Relaxed point defects in Sm3AlS6 (Cmc21)

Each is one defect in a periodic cell, named by the atoms that it adds and removes. Nearby atoms may have rearranged, and its site needn't be the most stable one. Unless it was free, the lattice is the bulk crystal's, which may come from another functional.

Ca in place of one Sm atom (Al6CaS36Sm17, charge +1), loosely relaxed in r2SCAN:
60
Lattice="-5.4395 6.7443 -6.5527 -5.4395 -6.7443 -6.5527 -10.8791 0 6.5527" pbc="T T T"
S -12.665 0.319 -11.258
Sm -10.894 -1.317 -9.825
S -16.288 -0.525 -8.111
S -7.24 -3.56 -7.969
S -9.164 -0.342 -7.895
S -9.165 3.152 -7.917
S -12.623 -0.304 -7.82
Sm -10.887 1.368 -6.445
Sm -8.862 5.398 -6.129
Sm -7.439 -1.362 -6.042
Sm -18.305 -1.317 -6.006
Sm -14.263 -1.294 -5.899
Al -10.885 -4.101 -5.76
Al -16.3 2.666 -5.7
Al -5.485 2.691 -5.735
S -5.485 0.599 -4.856
S -16.274 0.571 -4.821
S -9.12 -3.221 -4.678
S -5.6 -3.043 -4.66
S -16.304 -2.903 -4.697
S -20.015 0.379 -4.665
S -7.229 3.59 -4.659
S -10.834 3.852 -4.708
S -12.62 -3.216 -4.645
S -9.123 0.284 -4.616
S -14.489 3.498 -4.626
S -12.592 0.248 -4.262
Sm -10.735 -1.501 -3.21
Sm -3.534 1.423 -2.862
Sm -7.446 1.368 -2.777
Sm -12.865 -5.419 -2.704
Sm -8.847 -5.409 -2.736
Sm -18.349 1.338 -2.735
Sm -14.363 1.433 -2.578
Al -16.342 -2.669 -2.456
Al -5.496 -2.721 -2.456
Al -10.833 4.133 -2.478
S -16.339 -0.572 -1.592
S -5.468 -0.589 -1.621
S -1.801 -0.292 -1.649
S -10.865 -3.811 -1.393
S -14.584 -3.61 -1.433
S -5.421 2.914 -1.447
S -16.373 2.974 -1.412
S -12.553 3.218 -1.368
S -9.004 3.329 -1.424
S -14.56 6.323 -1.37
S -7.242 -3.563 -1.31
S -9.128 -0.284 -1.331
S -12.701 -0.129 -0.628
Sm -16.353 -5.426 -0.072
Sm -10.598 1.609 0.042
Sm -7.419 -1.352 0.539
Ca -14.526 -1.711 0.609
S -12.647 0.274 1.46
S -5.427 0.548 1.673
S -12.608 -3.222 1.944
S -14.578 3.588 1.869
S -9.099 0.338 1.952
Sm -10.812 -1.44 3.226

Ca in place of one Sm atom (Al6CaS36Sm17, atomic moments summing to 0.7 μB), relaxed in r2SCAN:
60
Lattice="-5.4395 6.7443 -6.5527 -5.4395 -6.7443 -6.5527 -10.8791 0 6.5527" pbc="T T T"
S -12.648 0.35 -11.217
Sm -10.886 -1.334 -9.811
S -16.308 -0.558 -8.127
S -7.235 -3.553 -7.935
S -9.14 -0.352 -7.887
S -12.64 -0.328 -7.865
S -9.132 3.171 -7.907
Sm -10.876 1.36 -6.495
Sm -8.873 5.4 -6.055
Sm -14.304 -1.352 -5.967
Sm -7.425 -1.351 -5.998
Sm -18.322 -1.336 -6.002
Al -10.875 -4.059 -5.734
Al -16.307 2.669 -5.707
Al -5.475 2.693 -5.716
S -16.289 0.558 -4.851
S -5.488 0.608 -4.832
S -5.491 -2.973 -4.682
S -16.326 -2.927 -4.702
S -10.853 3.831 -4.692
S -12.634 -3.196 -4.633
S -9.119 -3.188 -4.633
S -9.136 0.328 -4.608
S -20.009 0.369 -4.637
S -14.515 3.529 -4.64
S -7.225 3.593 -4.636
S -12.636 0.313 -4.496
Sm -10.838 -1.404 -3.198
Sm -3.476 1.381 -2.816
Sm -12.885 -5.402 -2.713
Sm -8.863 -5.386 -2.728
Sm -18.328 1.345 -2.726
Sm -7.439 1.362 -2.747
Sm -14.346 1.385 -2.648
Al -16.35 -2.675 -2.46
Al -5.452 -2.701 -2.465
Al -10.865 4.084 -2.456
S -16.359 -0.566 -1.604
S -5.436 -0.583 -1.596
S -1.771 -0.31 -1.47
S -10.871 -3.818 -1.399
S -14.586 -3.598 -1.433
S -16.347 2.95 -1.396
S -5.431 2.925 -1.422
S -12.617 3.211 -1.359
S -9.076 3.235 -1.383
S -14.561 6.357 -1.358
S -7.207 -3.561 -1.343
S -9.096 -0.335 -1.336
S -12.626 -0.283 -1.218
Sm -16.32 -5.38 -0.023
Sm -10.779 1.446 0.028
Ca -14.371 -1.554 0.532
Sm -7.42 -1.356 0.55
S -5.427 0.574 1.687
S -12.627 0.301 1.802
S -12.611 -3.227 1.944
S -9.1 0.344 1.93
S -14.574 3.581 1.9
Sm -10.845 -1.405 3.255

P in place of one S atom (Al6PS35Sm18, atomic moments summing to 0.5 μB), relaxed in r2SCAN:
60
Lattice="-5.4395 6.7443 -6.5527 -5.4395 -6.7443 -6.5527 -10.8791 0 6.5527" pbc="T T T"
S -12.652 0.38 -11.189
Sm -10.884 -1.327 -9.835
S -16.314 -0.568 -8.099
S -7.198 -3.544 -7.922
S -9.113 -0.388 -7.905
S -12.633 -0.334 -7.904
S -9.063 3.152 -7.894
Sm -5.459 -5.394 -6.561
Sm -10.858 1.37 -6.541
Sm -18.318 -1.33 -5.994
Sm -14.304 -1.334 -5.981
Sm -7.432 -1.345 -5.983
Sm -8.902 5.375 -5.964
Al -10.871 -4.058 -5.695
Al -16.32 2.703 -5.713
Al -5.445 2.692 -5.731
S -5.423 0.587 -4.853
S -16.311 0.593 -4.84
S -5.417 -2.968 -4.739
S -16.32 -2.905 -4.684
S -10.89 3.819 -4.652
S -12.637 -3.166 -4.626
S -9.105 -3.166 -4.625
S -20.002 0.39 -4.634
S -12.636 0.399 -4.631
S -9.111 0.37 -4.632
S -14.566 3.578 -4.612
S -7.194 3.567 -4.623
Sm -10.878 -1.334 -3.269
Sm -3.407 1.423 -2.769
Sm -12.885 -5.373 -2.692
Sm -8.86 -5.351 -2.71
Sm -18.314 1.337 -2.712
Sm -14.307 1.369 -2.707
Sm -7.468 1.351 -2.691
Al -16.31 -2.672 -2.453
Al -5.333 -2.717 -2.51
Al -10.873 4.068 -2.421
S -16.313 -0.569 -1.567
P -5.586 -0.605 -1.526
S -10.869 -3.8 -1.394
S -14.558 -3.558 -1.357
S -7.142 -3.496 -1.372
S -12.65 -0.365 -1.362
S -1.842 -0.364 -1.374
S -16.318 2.937 -1.412
S -5.428 2.891 -1.383
S -14.574 6.371 -1.35
S -9.145 -0.38 -1.322
S -12.644 3.196 -1.343
S -9.107 3.201 -1.329
Sm -10.88 1.364 0.004
Sm -14.309 -1.35 0.557
Sm -7.463 -1.314 0.638
S -5.438 0.602 1.781
S -12.649 -3.179 1.925
S -12.635 0.379 1.904
S -14.561 3.594 1.902
S -9.141 0.416 1.956
Sm -10.902 -1.342 3.29
